Relaxed point defects in MgSnN2 (Pna21)

Each is one defect in a periodic cell, named by the atoms that it adds and removes. Nearby atoms may have rearranged, and its site needn't be the most stable one. Unless it was free, the lattice is the bulk crystal's, which may come from another functional.

Sn in place of one Mg atom (Mg39N80Sn41, charge +2), relaxed in r2SCAN+rVV10:
160
Lattice="0 13.725 0 5.9008 6.8625 -10.9272 -11.8016 6.8625 -5.4636" pbc="T T T"
N -2.488 12.879 -14.307
N -5.396 14.606 -14.322
N -2.456 16.282 -14.312
N -5.428 17.994 -14.306
N -2.486 19.744 -14.309
N -5.404 21.464 -14.311
N -2.458 23.151 -14.309
N -5.432 24.867 -14.307
Mg -0.48 12.872 -13.656
Mg -3.429 18.015 -13.656
Mg -6.388 19.746 -13.66
Mg -0.493 19.734 -13.667
Sn -3.445 21.451 -13.654
Sn -0.5 23.163 -13.654
Mg -3.438 11.139 -13.649
Mg -6.408 12.839 -13.636
Sn -3.391 14.59 -13.618
Sn -6.43 16.341 -13.619
Sn -0.485 16.297 -13.649
Sn -6.398 23.15 -13.641
N -0.47 9.456 -11.579
N -3.444 11.171 -11.566
N 2.451 11.174 -11.574
N -6.39 12.863 -11.568
N -0.501 12.861 -11.567
N -3.428 14.568 -11.568
N 2.479 14.57 -11.573
N -6.36 16.305 -11.571
N -0.471 16.312 -11.575
N -3.44 18.024 -11.57
N 2.456 18.024 -11.576
N -6.388 19.709 -11.57
N -0.49 19.714 -11.573
N -3.416 21.429 -11.58
N 2.486 21.44 -11.583
N -6.362 23.18 -11.571
Mg -2.461 9.437 -10.934
Mg 3.389 9.453 -10.933
Sn -5.398 11.159 -10.914
Sn 0.487 11.159 -10.919
Sn -8.349 12.869 -10.911
Sn -2.451 12.857 -10.901
Sn 3.43 12.869 -10.909
Mg -5.411 14.576 -10.902
Mg 0.489 14.582 -10.925
Mg -8.36 16.299 -10.921
Mg -2.457 16.305 -10.918
Mg 3.431 16.297 -10.928
Sn -5.388 18.021 -10.907
Sn 0.484 18.014 -10.912
Sn -8.346 19.714 -10.931
Sn -2.449 19.729 -10.921
Sn 3.381 19.726 -10.908
Mg -5.403 21.442 -10.936
Mg 0.478 21.449 -10.938
Mg -8.352 23.174 -10.94
N 3.448 9.42 -8.851
N 3.43 6.028 -8.846
N 0.502 7.736 -8.843
N -8.345 9.434 -8.834
N -2.454 9.424 -8.841
N -5.431 11.14 -8.841
N 0.467 11.137 -8.843
N -8.379 12.887 -8.838
N -2.482 12.886 -8.831
N 3.422 12.886 -8.833
N -5.4 14.597 -8.824
N 0.5 14.598 -8.828
N -8.35 16.284 -8.834
N -2.449 16.284 -8.828
N 3.45 16.286 -8.833
N -5.43 17.996 -8.838
N 0.475 17.998 -8.836
N -8.377 19.742 -8.84
N -2.478 19.745 -8.847
N -5.399 21.458 -8.842
Sn -9.328 21.458 -8.267
Sn -3.439 7.723 -8.19
Sn 2.446 7.726 -8.176
Sn -6.377 9.43 -8.191
Sn -0.498 9.433 -8.19
Mg -3.437 11.148 -8.2
Mg -9.334 11.16 -8.205
Mg 2.45 11.156 -8.203
Mg -6.387 12.873 -8.198
Mg -0.488 12.871 -8.194
Sn -9.347 14.59 -8.187
Sn -3.444 14.591 -8.174
Sn 2.454 14.591 -8.175
Sn -6.393 16.294 -8.18
Sn -0.493 16.295 -8.176
Mg -9.339 18.004 -8.217
Mg -3.434 18.014 -8.203
Mg 2.463 18.009 -8.196
Mg -6.377 19.734 -8.21
Mg -0.49 19.735 -8.205
N 2.462 4.311 -6.103
N -0.494 5.997 -6.109
N -9.336 7.7 -6.126
N -3.417 7.705 -6.114
N 2.487 7.708 -6.107
N -6.37 9.446 -6.116
N -0.466 9.451 -6.111
N -9.35 11.16 -6.107
N -3.452 11.162 -6.106
N 2.461 11.158 -6.107
N -6.398 12.853 -6.107
N -0.496 12.852 -6.094
N -9.329 14.564 -6.111
N -3.417 14.566 -6.097
N 2.49 14.567 -6.09
N -6.369 16.321 -6.107
N -0.463 16.319 -6.091
N -9.349 18.032 -6.117
N -3.448 18.034 -6.109
N -6.4 19.729 -6.113
Sn 0.503 4.308 -5.468
Sn -2.453 6.005 -5.459
Sn -11.313 7.716 -5.484
Mg -5.398 7.723 -5.47
Mg 0.49 7.72 -5.47
Mg -2.461 9.438 -5.476
Mg -8.332 9.472 -5.467
Sn -5.407 11.156 -5.456
Sn 0.5 11.152 -5.463
Sn -8.348 12.873 -5.454
Sn -2.458 12.856 -5.459
Mg -11.32 14.579 -5.477
Mg -5.413 14.581 -5.471
Mg 0.489 14.575 -5.48
Mg -8.355 16.289 -5.473
Mg -2.468 16.308 -5.481
Sn -5.397 18.018 -5.455
Sn -11.285 11.205 -5.443
Sn -11.282 17.963 -5.438
Sn -8.325 19.684 -5.441
N -5.439 4.281 -3.383
N 0.475 4.279 -3.375
N -2.482 6.022 -3.382
N -5.407 7.734 -3.376
N 0.498 7.732 -3.374
N -2.458 9.422 -3.378
N -5.437 11.138 -3.38
N 0.471 11.129 -3.378
N -2.487 12.882 -3.374
N -5.41 14.6 -3.375
N -2.466 16.293 -3.373
N 0.493 14.587 -3.349
Sn -0.507 2.582 -2.804
Mg -0.502 12.849 -2.795
Mg -3.453 4.302 -2.743
Mg -0.496 6.014 -2.749
Sn -3.447 7.723 -2.725
Sn -0.502 9.426 -2.742
Mg -3.446 11.144 -2.749
Sn -3.457 14.584 -2.738
N -0.462 2.579 -0.664
N -0.48 9.459 -0.656
N -0.511 5.98 -0.649
N -0.497 12.859 -0.644

Mg in place of one Sn atom (Mg41N80Sn39, charge -2), relaxed in r2SCAN+rVV10:
160
Lattice="0 13.725 0 5.9008 6.8625 -10.9272 -11.8016 6.8625 -5.4636" pbc="T T T"
N -2.478 12.88 -14.303
N -5.408 14.582 -14.287
N -2.443 16.274 -14.289
N -5.426 18.01 -14.27
N -2.466 19.758 -14.296
N -5.402 21.47 -14.292
N -2.448 23.158 -14.297
N -5.434 24.864 -14.298
Mg -3.443 11.151 -13.661
Mg -6.396 12.875 -13.661
Mg -0.488 12.87 -13.662
Sn -3.456 14.589 -13.655
Sn -6.376 16.339 -13.696
Sn -0.492 16.288 -13.652
Mg -3.476 18.016 -13.708
Mg -6.381 19.702 -13.703
Mg -0.486 19.738 -13.673
Sn -3.444 21.447 -13.661
Sn -6.397 23.155 -13.649
Sn -0.493 23.161 -13.644
N -0.473 9.459 -11.566
N -3.459 11.164 -11.562
N 2.445 11.172 -11.563
N -6.409 12.848 -11.564
N -0.507 12.852 -11.566
N -3.424 14.563 -11.569
N 2.464 14.562 -11.56
N -6.385 16.3 -11.579
N -0.467 16.315 -11.571
N -3.439 18.027 -11.577
N 2.462 18.029 -11.568
N -6.41 19.731 -11.573
N -0.496 19.721 -11.571
N -3.42 21.435 -11.573
N 2.469 21.431 -11.564
N -6.38 23.178 -11.569
Sn -5.416 18.013 -10.974
Mg -2.464 9.44 -10.934
Mg 3.479 9.451 -10.933
Sn -5.419 11.155 -10.91
Sn 0.505 11.162 -10.912
Sn -8.37 12.858 -10.912
Sn -2.461 12.861 -10.918
Sn 3.514 12.855 -10.927
Mg -5.425 14.582 -10.945
Mg 0.488 14.575 -10.933
Mg -8.364 16.296 -10.942
Mg -2.465 16.303 -10.946
Mg 3.442 16.289 -10.934
Sn 0.501 18.022 -10.929
Sn -8.36 19.733 -10.921
Sn -2.461 19.722 -10.932
Sn 3.455 19.737 -10.92
Mg -5.416 21.443 -10.939
Mg 0.487 21.448 -10.93
Mg -8.375 23.167 -10.932
N -5.433 18.001 -8.874
N 0.467 18.001 -8.855
N 3.414 6.017 -8.843
N 0.493 7.733 -8.835
N -8.361 9.423 -8.843
N -2.458 9.426 -8.836
N 3.432 9.42 -8.827
N -5.439 11.135 -8.832
N 0.458 11.139 -8.832
N -8.388 12.88 -8.842
N -2.49 12.883 -8.838
N 3.401 12.885 -8.834
N -5.41 14.592 -8.842
N 0.484 14.596 -8.84
N -8.362 16.282 -8.84
N -2.458 16.282 -8.847
N 3.444 16.288 -8.837
N -8.388 19.747 -8.842
N -2.482 19.748 -8.849
N -5.407 21.466 -8.839
Sn -3.45 7.723 -8.19
Sn 2.461 7.729 -8.187
Sn -6.414 9.432 -8.171
Sn -0.498 9.43 -8.184
Mg -3.447 11.149 -8.192
Mg 2.463 11.15 -8.205
Mg -6.403 12.87 -8.182
Mg -0.495 12.872 -8.196
Sn -9.35 14.58 -8.168
Sn -3.456 14.59 -8.186
Sn 2.45 14.583 -8.196
Sn -6.398 16.303 -8.207
Sn -0.497 16.299 -8.195
Mg -9.342 18.011 -8.199
Mg -3.446 18.013 -8.22
Mg 2.457 18.012 -8.207
Mg -6.392 19.731 -8.216
Mg -0.49 19.731 -8.208
Sn -9.36 21.454 -8.183
Mg -9.36 11.149 -8.135
N 2.445 4.302 -6.118
N -0.497 5.986 -6.119
N -9.31 7.698 -6.105
N -3.414 7.703 -6.114
N 2.471 7.699 -6.109
N -6.36 9.442 -6.097
N -0.474 9.451 -6.107
N -9.337 11.153 -6.094
N -3.449 11.166 -6.097
N 2.444 11.167 -6.102
N -6.389 12.871 -6.09
N -0.504 12.854 -6.101
N -9.306 14.576 -6.099
N -3.418 14.574 -6.109
N 2.47 14.572 -6.115
N -6.363 16.32 -6.123
N -0.474 16.314 -6.129
N -9.343 18.025 -6.101
N -3.444 18.029 -6.121
N -6.39 19.715 -6.114
Sn -2.448 6 -5.453
Mg -5.405 7.714 -5.466
Mg 0.484 7.71 -5.468
Mg -11.322 7.759 -5.466
Mg -2.465 9.438 -5.46
Mg -8.392 9.474 -5.471
Sn -5.419 11.167 -5.455
Sn -8.394 12.809 -5.466
Mg -11.32 14.536 -5.473
Mg -5.415 14.586 -5.464
Mg 0.481 14.591 -5.463
Mg -8.355 16.295 -5.468
Mg -2.452 16.307 -5.463
Sn -5.399 18.019 -5.459
Sn -8.35 19.727 -5.456
Sn 0.49 4.284 -5.442
Mg -11.303 11.155 -5.436
Sn 0.491 11.157 -5.445
Sn -2.462 12.867 -5.446
Sn -11.304 18.019 -5.45
N -5.425 4.276 -3.381
N 0.467 4.272 -3.388
N -2.477 6.019 -3.384
N -5.395 7.727 -3.372
N 0.499 7.729 -3.381
N -2.449 9.417 -3.366
N -5.426 11.133 -3.372
N 0.463 11.137 -3.37
N -2.483 12.89 -3.37
N -5.394 14.606 -3.368
N 0.494 14.608 -3.381
N -2.444 16.293 -3.383
Mg -3.427 4.285 -2.726
Mg -0.478 5.992 -2.675
Sn -3.44 7.715 -2.701
Sn -0.488 9.42 -2.71
Mg -3.434 11.149 -2.737
Mg -0.483 12.887 -2.731
Sn -3.432 14.612 -2.713
Sn -0.488 2.589 -2.626
N -0.48 2.573 -0.61
N -0.488 6.005 -0.636
N -0.462 9.453 -0.635
N -0.487 12.852 -0.637
